Relaxed structures from a DFT study of the ligand transfer O* + BBr3 → O-BBr2* + Br*, which hands Br to a top Ga atom (originally bonded to 3 O) on bare β-Ga2O3(010)

They can include metastable forms and reference structures, such as a clean host or a free molecule. Learned potentials proposed many of the starting structures, and made any amorphous part.

A slab (BBr3Ga48O72), relaxed in r2SCAN+rVV10 with the first 40 atoms held:
124
Lattice="11.595 0 0 -2.9132 11.8541 0 0 0 25" pbc="T T F"
O 1.456 0.069 6.014
O 7.253 0.069 6.014
O 1.499 3.641 6.036
O 7.296 3.641 6.036
O 4.134 3.983 6
O 9.931 3.983 6
O -1.263 7.878 6.001
O 4.535 7.878 6.001
O 1.372 8.219 6.035
O 7.17 8.219 6.035
O 1.416 11.791 6.014
O 7.213 11.791 6.014
Ga 1.415 1.8 6.404
Ga 7.213 1.8 6.404
Ga -0.049 4.481 6.366
Ga 5.748 4.481 6.366
Ga 2.92 7.38 6.366
Ga 8.718 7.38 6.366
Ga 1.456 10.06 6.404
Ga 7.253 10.06 6.404
Ga 4.34 0.983 7.488
Ga 10.137 0.983 7.488
Ga 3.006 4.064 7.471
Ga 8.803 4.064 7.471
Ga -0.135 7.796 7.471
Ga 5.663 7.796 7.471
Ga -1.469 10.877 7.488
Ga 4.329 10.877 7.488
O 0.099 5.854 7.574
O 5.896 5.854 7.574
O 2.772 6.006 7.574
O 8.57 6.006 7.574
O 0.068 2.008 7.723
O 5.866 2.008 7.723
O 2.818 2.07 7.684
O 8.616 2.07 7.684
O 0.053 9.79 7.684
O 5.85 9.79 7.684
O 2.803 9.852 7.723
O 8.6 9.852 7.723
O 4.303 0.007 9.089
O 7.289 0.006 9.085
O 1.55 3.884 9.131
O 7.361 3.89 9.125
O 4.166 4.08 9.077
O 9.98 4.079 9.071
O -1.307 7.789 9.056
O 4.505 7.773 9.095
O 1.315 7.978 9.12
O -1.431 11.849 9.092
O 7.175 11.852 9.087
Ga 1.326 1.906 9.249
Ga 7.132 1.921 9.242
Ga 0.002 4.93 9.202
Ga 5.796 4.911 9.177
Ga 2.872 6.943 9.188
Ga 8.669 6.942 9.183
O 7.108 7.972 9.152
Ga 7.337 9.942 9.249
Ga 1.544 9.954 9.245
Ga -0.12 7.838 10.548
Ga 4.326 1.04 10.586
Ga 10.127 1.026 10.585
O 8.577 2.067 10.649
Ga 2.953 4.028 10.576
Ga 8.821 4.036 10.585
Ga 5.677 7.817 10.613
Ga -1.463 10.831 10.6
Ga 4.348 10.831 10.579
O 0.144 1.882 10.742
O 5.934 1.917 10.725
O 2.759 2.055 10.651
O 0.032 5.927 10.724
O 2.835 5.942 10.7
O 5.835 5.895 10.722
O 8.626 5.946 10.696
O 0.108 9.812 10.652
O 5.893 9.785 10.676
O 2.746 9.957 10.732
O 8.511 9.97 10.747
O 7.343 3.849 12.114
O 4.202 3.884 12.095
O 10.033 3.95 12.141
O -1.38 7.978 12.053
O 1.355 8.019 12.105
O 4.24 0.074 12.186
O 10.032 0.093 12.195
O 1.512 3.873 12.156
Ga 5.769 4.779 12.18
O 4.471 7.829 12.189
O 7.104 7.966 12.21
O -1.369 11.767 12.212
O 4.429 11.816 12.161
Ga 1.327 1.863 12.344
Ga 7.149 1.868 12.314
Ga -0.016 4.949 12.338
Ga 2.86 6.92 12.291
Ga 8.694 6.956 12.268
Ga 1.546 10.001 12.316
Ga 7.321 10.025 12.338
Ga 4.366 1.436 13.413
Ga 10.174 1.459 13.41
Ga -0.049 7.742 13.391
Ga -1.513 10.403 13.425
Ga 4.268 10.526 13.434
Ga 2.914 4.12 13.503
Ga 8.674 4.158 13.498
Ga 5.757 7.82 13.551
O 2.789 2.215 13.701
O 8.614 2.255 13.72
O 2.846 5.897 13.744
O 8.634 5.937 13.723
O 5.836 9.725 13.688
O 0.187 1.935 13.811
O 5.981 1.946 13.757
O 5.796 5.766 13.768
O -0.028 6.02 13.797
O 0.042 9.577 13.765
O 8.472 9.895 13.792
O 2.679 9.952 13.79
B 5.797 5.395 15.1
Br 4.222 4.243 15.8
Br 7.394 4.386 15.884
Br 5.685 7.363 15.974

A slab (BBr3Ga48O72), relaxed in r2SCAN+rVV10 with the first 40 atoms held:
124
Lattice="11.595 0 0 -2.9132 11.8541 0 0 0 25" pbc="T T F"
O 1.456 0.069 6.014
O 7.253 0.069 6.014
O 1.499 3.641 6.036
O 7.296 3.641 6.036
O 4.134 3.983 6
O 9.931 3.983 6
O -1.263 7.878 6.001
O 4.535 7.878 6.001
O 1.372 8.219 6.035
O 7.17 8.219 6.035
O 1.416 11.791 6.014
O 7.213 11.791 6.014
Ga 1.415 1.8 6.404
Ga 7.213 1.8 6.404
Ga -0.049 4.481 6.366
Ga 5.748 4.481 6.366
Ga 2.92 7.38 6.366
Ga 8.718 7.38 6.366
Ga 1.456 10.06 6.404
Ga 7.253 10.06 6.404
Ga 4.34 0.983 7.488
Ga 10.137 0.983 7.488
Ga 3.006 4.064 7.471
Ga 8.803 4.064 7.471
Ga -0.135 7.796 7.471
Ga 5.663 7.796 7.471
Ga -1.469 10.877 7.488
Ga 4.329 10.877 7.488
O 0.099 5.854 7.574
O 5.896 5.854 7.574
O 2.772 6.006 7.574
O 8.57 6.006 7.574
O 0.068 2.008 7.723
O 5.866 2.008 7.723
O 2.818 2.07 7.684
O 8.616 2.07 7.684
O 0.053 9.79 7.684
O 5.85 9.79 7.684
O 2.803 9.852 7.723
O 8.6 9.852 7.723
O 4.18 4.075 9.043
O 4.479 7.793 9.042
O 4.294 0.008 9.105
O 10.098 0.006 9.098
O 1.542 3.88 9.109
O 7.361 3.886 9.112
O 9.97 4.089 9.063
O -1.313 7.796 9.097
O 1.297 7.988 9.148
O 7.108 7.986 9.125
O -1.413 11.846 9.085
O 4.37 11.82 9.131
Ga 1.322 1.906 9.247
Ga 7.138 1.883 9.244
Ga -0.003 4.929 9.192
Ga 5.801 4.912 9.189
Ga 8.657 6.936 9.207
Ga 2.859 6.955 9.179
Ga 1.546 9.958 9.191
Ga 7.34 9.957 9.254
Ga 2.988 4.018 10.524
Ga 8.761 4.033 10.547
Ga 5.66 7.83 10.531
Ga 10.097 1.02 10.618
Ga 4.323 1.063 10.613
O 8.547 2.044 10.646
O 2.764 2.059 10.624
Ga -0.149 7.816 10.606
Ga -1.476 10.849 10.592
O 0.136 1.837 10.738
O 5.938 1.9 10.711
O 0.021 5.923 10.726
O 2.776 5.925 10.665
O 5.863 5.935 10.686
O 8.681 5.973 10.749
O 0.097 9.791 10.679
O 5.907 9.798 10.678
O 2.76 9.941 10.681
Ga 4.368 10.852 10.701
O 8.529 9.972 10.76
O 10.012 3.864 12.032
O 4.228 4.002 12.018
O 4.389 7.879 12.01
O 1.503 3.818 12.06
O 7.294 3.89 12.083
O 7.181 8.002 12.15
Ga 1.526 10.018 12.076
O 4.266 0.075 12.191
O 9.957 0.053 12.227
Ga -0.042 4.823 12.249
O 1.383 8 12.224
O -1.339 11.799 12.191
Ga 1.284 1.87 12.347
Ga 7.02 1.906 12.345
Ga 5.774 4.965 12.301
Ga 2.902 6.848 12.271
O -1.274 7.938 12.29
O 4.301 11.783 12.321
Ga 8.715 6.945 12.37
Ga 7.288 9.977 12.354
Ga 2.913 4.098 13.356
Ga 8.698 4.135 13.375
Ga 5.702 7.741 13.362
Ga 10.073 1.384 13.498
Ga 0.102 7.451 13.527
Ga -1.53 10.523 13.457
Ga 4.299 1.27 13.633
O 5.836 2.096 13.726
O 2.779 2.276 13.694
O 8.559 2.311 13.737
O 5.726 9.562 13.655
O 0.2 9.905 13.681
O 0.121 1.857 13.797
O -0.044 5.712 13.797
O 2.803 5.832 13.759
O 8.659 5.853 13.805
O 5.75 6.014 13.773
O 8.496 9.915 13.812
O 2.525 10.034 13.855
Ga 4.343 10.759 13.872
B 1.324 10.016 14.57
Br 1.055 8.236 15.725
Br 1.022 11.725 15.744
Br 4.851 11.793 15.846

A slab (BBr3Ga48O72), relaxed in r2SCAN+rVV10 with the first 40 atoms held:
124
Lattice="11.595 0 0 -2.9132 11.8541 0 0 0 25" pbc="T T F"
O 1.456 0.069 6.014
O 7.253 0.069 6.014
O 1.499 3.641 6.036
O 7.296 3.641 6.036
O 4.134 3.983 6
O 9.931 3.983 6
O -1.263 7.878 6.001
O 4.535 7.878 6.001
O 1.372 8.219 6.035
O 7.17 8.219 6.035
O 1.416 11.791 6.014
O 7.213 11.791 6.014
Ga 1.415 1.8 6.404
Ga 7.213 1.8 6.404
Ga -0.049 4.481 6.366
Ga 5.748 4.481 6.366
Ga 2.92 7.38 6.366
Ga 8.718 7.38 6.366
Ga 1.456 10.06 6.404
Ga 7.253 10.06 6.404
Ga 4.34 0.983 7.488
Ga 10.137 0.983 7.488
Ga 3.006 4.064 7.471
Ga 8.803 4.064 7.471
Ga -0.135 7.796 7.471
Ga 5.663 7.796 7.471
Ga -1.469 10.877 7.488
Ga 4.329 10.877 7.488
O 0.099 5.854 7.574
O 5.896 5.854 7.574
O 2.772 6.006 7.574
O 8.57 6.006 7.574
O 0.068 2.008 7.723
O 5.866 2.008 7.723
O 2.818 2.07 7.684
O 8.616 2.07 7.684
O 0.053 9.79 7.684
O 5.85 9.79 7.684
O 2.803 9.852 7.723
O 8.6 9.852 7.723
O 4.18 4.083 9.038
O 4.47 7.788 9.039
O 4.299 -0.001 9.099
O 10.097 0.015 9.119
O 1.529 3.878 9.122
O 7.364 3.89 9.102
O 9.971 4.095 9.055
O -1.312 7.803 9.095
O 7.103 7.987 9.118
O -1.415 11.845 9.086
O 4.368 11.818 9.125
Ga 7.144 1.884 9.24
Ga -0.006 4.937 9.195
Ga 5.803 4.912 9.185
Ga 2.855 6.94 9.186
Ga 8.655 6.947 9.2
O 1.299 7.988 9.158
Ga 1.549 9.955 9.19
Ga 1.312 1.902 9.267
Ga 7.34 9.966 9.253
Ga 2.991 3.993 10.52
Ga 8.757 4.042 10.532
Ga 5.656 7.824 10.52
Ga 4.327 1.07 10.594
O 8.541 2.042 10.644
O 2.78 2.063 10.585
Ga -0.154 7.829 10.604
Ga -1.477 10.865 10.601
Ga 10.081 1.007 10.675
O 5.941 1.907 10.704
O 0.037 5.942 10.725
O 2.773 5.905 10.674
O 5.848 5.931 10.686
O 8.686 5.99 10.741
O 0.096 9.795 10.691
O 5.906 9.781 10.671
O 2.761 9.932 10.685
Ga 4.372 10.839 10.678
O 0.133 1.8 10.773
O 8.542 9.955 10.756
O 10.013 3.904 11.985
O 4.213 3.972 12.033
O 4.393 7.866 12.009
O 1.464 3.77 12.091
O 7.289 3.908 12.055
Ga 1.529 10.028 12.078
O 4.273 0.08 12.176
Ga -0.043 4.832 12.239
O 7.193 7.985 12.151
O -1.343 11.794 12.214
Ga 7.04 1.925 12.328
Ga 5.761 4.946 12.293
Ga 2.907 6.838 12.274
O -1.251 7.948 12.314
O 1.406 8.017 12.256
Ga 7.322 9.944 12.347
O 4.303 11.779 12.291
O 7.025 11.846 12.255
Ga 1.157 1.841 12.443
Ga 8.736 6.938 12.372
Ga 8.721 4.128 13.34
Ga 2.881 4.075 13.356
Ga 5.712 7.699 13.351
Ga 0.13 7.431 13.539
Ga -1.504 10.489 13.457
Ga 4.283 1.291 13.599
O 8.551 2.321 13.638
Ga 9.949 1.156 13.716
O 5.85 2.054 13.727
O 2.738 2.251 13.723
O 5.738 9.507 13.672
O 0.262 9.979 13.702
O -0.041 5.697 13.803
O 2.789 5.814 13.755
O 8.666 5.84 13.799
O 5.738 5.98 13.776
O 8.523 9.876 13.817
Ga 4.398 10.738 13.799
O 0.003 1.755 13.876
O 2.595 10.067 13.896
B 1.379 10.066 14.594
Br 8.463 0.025 15.571
Br 1.059 8.248 15.722
Br 1.15 11.746 15.797
